Relaxed structures: F-43m BN(110) on P21 HfZrO4(10-2) [ferroelectric hafnia (210)]

6 cells of BN(110) on 1 of HfZrO4(10-2), with [1-10] along [010]; the film is strained by +4.9% and −0.9% in the plane and −0.6% along its normal. The learned potential PET-MAD placed the film on the substrate, for up to three pairs of terminations. DFT then relaxed up to 6 Å on each side of the interface, with the rest of the substrate held and the rest of the film rigid, and the same atoms of each slab alone.

The interface (66 B, 16 Hf, 66 N, 64 O and 16 Zr atoms), relaxed in r2SCAN+rVV10:
228
Lattice="5.0603 0 0 0 11.3616 0 0 0 46.08" pbc="T T F"
O 1.368 4.872 6.904
O 1.587 10.679 6.947
Zr 2.374 6.415 7.581
O 1.16 8.015 7.726
Hf 0.441 0.662 7.772
O 1.599 2.275 7.896
O 3.64 8.148 7.895
O 4.154 2.334 7.975
Zr 0.257 3.958 8.333
O 4.137 5.685 8.294
Hf 2.388 9.625 8.455
O 4.069 10.917 8.643
Hf 4.942 7.504 9.317
O 1.582 6.122 9.406
O 1.514 0.152 9.454
Zr 2.731 2.023 9.593
O 1.373 3.62 10.039
O 1.186 8.995 10.142
O 3.886 3.712 10.236
O 3.704 9.056 10.336
O 4.38 1.262 10.656
Zr 4.965 10.682 10.692
O 4.27 6.402 10.946
Hf 2.571 5.185 10.992
O 1.856 1.8 11.688
Hf 0.066 2.923 11.744
O 1.8 6.89 12.032
Zr 2.492 8.789 12.026
O 1.254 10.521 12.352
O 1.252 4.476 12.516
O 3.782 10.608 12.498
O 3.784 4.562 12.662
O 4.362 8.197 12.95
Zr 5.04 6.275 12.98
Hf 2.516 0.738 13.281
O 4.335 1.874 13.278
O 1.805 8.74 14.063
Hf 5.046 9.876 14.06
O 1.832 2.416 14.392
Zr 2.51 4.338 14.361
O 1.254 6.051 14.679
O 1.252 0.006 14.843
O 3.782 6.138 14.826
O 3.784 0.092 14.989
Zr 5.04 1.806 15.307
O 4.362 3.728 15.277
Hf 2.516 7.629 15.608
O 4.335 8.765 15.605
O 1.805 4.27 16.39
Hf 5.046 5.406 16.387
O 1.832 9.308 16.719
Zr 2.51 11.23 16.688
O 1.254 1.581 17.006
O 3.782 1.668 17.153
O 1.252 6.898 17.17
O 3.784 6.984 17.316
Zr 5.04 8.697 17.634
O 4.362 10.619 17.604
Hf 2.516 3.16 17.935
O 4.335 4.296 17.932
Hf 5.046 0.936 18.715
O 1.805 11.162 18.718
O 1.832 4.838 19.046
Zr 2.51 6.76 19.015
O 1.254 8.473 19.334
O 1.252 2.428 19.497
O 3.782 8.56 19.48
O 3.787 2.571 19.742
Zr 0.035 4.227 20.036
O 4.303 6.11 20.019
Hf 2.552 10.087 20.236
O 4.344 11.297 20.31
Hf 0.01 7.792 21.023
O 1.743 6.629 21.074
O 1.859 0.428 21.446
Zr 2.537 2.372 21.417
O 1.364 4.012 21.594
O 1.296 9.318 21.685
O 3.863 9.382 21.819
O 3.851 4.026 22.125
Zr 0.063 11.045 22.318
O 3.991 1.584 22.744
Hf 2.44 5.493 22.718
O 4.047 7.002 22.707
Zr 2.707 8.999 23.463
O 1.444 2.169 23.565
O 1.582 7.3 23.68
O 1.384 10.484 23.919
O 3.908 10.687 23.861
Hf 4.809 3.248 24.017
O 1.03 4.876 24.051
Hf 2.619 0.697 24.323
O 3.658 5.057 24.519
Zr 4.963 6.612 24.539
O 3.926 8.528 25.04
O 4.039 1.75 25.326
N 2.646 0.066 26.516
N 0.087 3.788 26.542
B 3.864 8.259 26.48
N 0.135 0.012 26.621
B 3.981 0.912 26.576
N 2.602 3.753 26.641
N 0.114 7.428 26.623
N 2.587 7.452 26.635
B 1.356 0.694 26.844
B 1.365 4.456 26.823
B 3.851 4.475 26.767
B 1.375 8.174 26.822
N 1.363 9.386 27.73
N 3.894 9.385 27.711
B 0.085 10.312 27.713
B 2.653 10.308 27.703
N 1.362 1.847 27.804
N 3.902 1.847 27.835
B 0.087 2.743 27.807
B 2.635 2.74 27.809
N 1.353 5.581 27.831
N 3.881 5.589 27.809
B 0.089 6.494 27.829
B 2.617 6.509 27.807
B 1.357 0.825 29.113
B 3.897 0.847 29.082
N 0.098 3.694 29.099
N 2.626 3.69 29.121
B 1.364 4.62 29.127
B 3.887 4.622 29.118
N 0.094 7.476 29.092
N 2.626 7.475 29.103
B 1.366 8.413 29.105
B 3.887 8.432 29.056
N 0.096 11.256 29.097
N 2.627 11.258 29.061
N 1.361 1.798 30.353
N 3.891 1.798 30.353
B 0.096 2.744 30.353
B 2.626 2.744 30.353
N 1.361 5.585 30.353
N 3.891 5.585 30.353
B 0.096 6.532 30.353
B 2.626 6.532 30.353
N 1.361 9.372 30.353
N 3.891 9.372 30.353
B 0.096 10.319 30.353
B 2.626 10.319 30.353
B 1.361 0.851 31.621
B 3.891 0.851 31.621
N 0.096 3.691 31.621
N 2.626 3.691 31.621
B 1.361 4.638 31.621
B 3.891 4.638 31.621
N 0.096 7.478 31.621
N 2.626 7.478 31.621
B 1.361 8.425 31.621
B 3.891 8.425 31.621
N 0.096 11.266 31.621
N 2.626 11.266 31.621
N 1.361 1.798 32.889
N 3.891 1.798 32.889
B 0.096 2.744 32.889
B 2.626 2.744 32.889
N 1.361 5.585 32.889
N 3.891 5.585 32.889
B 0.096 6.532 32.889
B 2.626 6.532 32.889
N 1.361 9.372 32.889
N 3.891 9.372 32.889
B 0.096 10.319 32.889
B 2.626 10.319 32.889
B 1.361 0.851 34.158
B 3.891 0.851 34.158
N 0.096 3.691 34.158
N 2.626 3.691 34.158
B 1.361 4.638 34.158
B 3.891 4.638 34.158
N 0.096 7.478 34.158
N 2.626 7.478 34.158
B 1.361 8.425 34.158
B 3.891 8.425 34.158
N 0.096 11.266 34.158
N 2.626 11.266 34.158
N 1.361 1.798 35.426
N 3.891 1.798 35.426
B 0.096 2.744 35.426
B 2.626 2.744 35.426
N 1.361 5.585 35.426
N 3.891 5.585 35.426
B 0.096 6.532 35.426
B 2.626 6.532 35.426
N 1.361 9.372 35.426
N 3.891 9.372 35.426
B 0.096 10.319 35.426
B 2.626 10.319 35.426
B 1.361 0.844 36.664
B 3.891 0.844 36.664
N 0.096 3.691 36.678
N 2.626 3.691 36.678
B 1.361 4.631 36.664
B 3.891 4.631 36.664
N 0.096 7.478 36.678
N 2.626 7.478 36.678
B 1.361 8.418 36.664
B 3.891 8.418 36.664
N 0.096 11.265 36.678
N 2.626 11.265 36.678
N 1.361 1.829 37.997
N 3.891 1.829 37.997
B 0.097 2.738 38.01
B 2.627 2.738 38.01
N 1.361 5.617 37.997
N 3.891 5.617 37.997
B 0.097 6.525 38.01
B 2.627 6.525 38.01
N 1.361 9.404 37.997
N 3.891 9.404 37.997
B 0.097 10.312 38.01
B 2.627 10.312 38.01
B 1.362 0.659 38.968
B 3.892 0.659 38.968
B 1.362 4.446 38.968
B 3.892 4.446 38.968
B 1.362 8.233 38.968
B 3.892 8.233 38.968
N 0.097 3.77 39.176
N 2.627 3.77 39.176
N 0.097 7.557 39.176
N 2.627 7.557 39.176
N 0.097 11.345 39.176
N 2.627 11.345 39.176

The strained slab of F-43m BN(110) alone (66 B and 66 N atoms), relaxed in r2SCAN+rVV10:
132
Lattice="5.0603 0 0 0 11.3616 0 0 0 25.6" pbc="T T F"
N 0.108 0 6.51
N 2.637 0 6.508
N 0.108 3.786 6.512
N 2.635 3.787 6.509
N 0.108 7.574 6.511
N 2.635 7.574 6.511
B 1.373 0.681 6.705
B 3.902 0.68 6.705
B 1.372 4.47 6.708
B 3.902 4.467 6.707
B 1.372 8.257 6.706
B 3.901 8.255 6.705
N 1.372 1.841 7.683
N 3.903 1.838 7.686
B 0.107 2.747 7.667
B 2.638 2.747 7.664
N 1.373 5.629 7.688
N 3.902 5.627 7.686
B 0.107 6.535 7.667
B 2.638 6.535 7.668
N 1.374 9.419 7.684
N 3.902 9.416 7.685
B 0.107 10.324 7.665
B 2.639 10.325 7.664
B 1.37 0.856 9.016
B 3.9 0.852 9.019
N 0.103 3.702 9.01
N 2.633 3.701 9.01
B 1.369 4.64 9.019
B 3.898 4.639 9.018
N 0.106 7.49 9.012
N 2.633 7.491 9.012
B 1.369 8.43 9.017
B 3.901 8.427 9.017
N 0.107 11.278 9.01
N 2.634 11.277 9.01
N 1.37 1.81 10.264
N 3.901 1.81 10.264
B 0.105 2.757 10.264
B 2.636 2.757 10.264
N 1.37 5.598 10.264
N 3.901 5.598 10.264
B 0.105 6.544 10.264
B 2.636 6.544 10.264
N 1.37 9.385 10.264
N 3.901 9.385 10.264
B 0.105 10.332 10.264
B 2.636 10.332 10.264
B 1.37 0.864 11.533
B 3.901 0.864 11.533
N 0.105 3.704 11.533
N 2.636 3.704 11.533
B 1.37 4.651 11.533
B 3.901 4.651 11.533
N 0.105 7.491 11.533
N 2.636 7.491 11.533
B 1.37 8.438 11.533
B 3.901 8.438 11.533
N 0.105 11.278 11.533
N 2.636 11.278 11.533
N 1.37 1.81 12.801
N 3.901 1.81 12.801
B 0.105 2.757 12.801
B 2.636 2.757 12.801
N 1.37 5.598 12.801
N 3.901 5.598 12.801
B 0.105 6.544 12.801
B 2.636 6.544 12.801
N 1.37 9.385 12.801
N 3.901 9.385 12.801
B 0.105 10.332 12.801
B 2.636 10.332 12.801
B 1.37 0.864 14.069
B 3.901 0.864 14.069
N 0.105 3.704 14.069
N 2.636 3.704 14.069
B 1.37 4.651 14.069
B 3.901 4.651 14.069
N 0.105 7.491 14.069
N 2.636 7.491 14.069
B 1.37 8.438 14.069
B 3.901 8.438 14.069
N 0.105 11.278 14.069
N 2.636 11.278 14.069
N 1.37 1.81 15.338
N 3.901 1.81 15.338
B 0.105 2.757 15.338
B 2.636 2.757 15.338
N 1.37 5.598 15.338
N 3.901 5.598 15.338
B 0.105 6.544 15.338
B 2.636 6.544 15.338
N 1.37 9.385 15.338
N 3.901 9.385 15.338
B 0.105 10.332 15.338
B 2.636 10.332 15.338
B 1.37 0.856 16.576
B 3.901 0.856 16.576
N 0.105 3.704 16.589
N 2.635 3.704 16.589
B 1.37 4.644 16.576
B 3.901 4.644 16.576
N 0.105 7.491 16.589
N 2.635 7.491 16.589
B 1.37 8.431 16.576
B 3.901 8.431 16.576
N 0.105 11.278 16.589
N 2.635 11.278 16.589
N 1.371 1.842 17.909
N 3.901 1.842 17.909
B 0.107 2.751 17.921
B 2.637 2.751 17.921
N 1.371 5.629 17.909
N 3.901 5.629 17.909
B 0.107 6.538 17.921
B 2.637 6.538 17.921
N 1.371 9.416 17.909
N 3.901 9.416 17.909
B 0.107 10.325 17.921
B 2.637 10.325 17.921
B 1.372 0.671 18.88
B 3.902 0.671 18.88
B 1.372 4.459 18.88
B 3.902 4.459 18.88
B 1.372 8.246 18.88
B 3.902 8.246 18.88
N 0.107 3.783 19.087
N 2.637 3.783 19.087
N 0.107 7.57 19.087
N 2.637 7.57 19.087
N 0.107 11.357 19.087
N 2.637 11.357 19.087
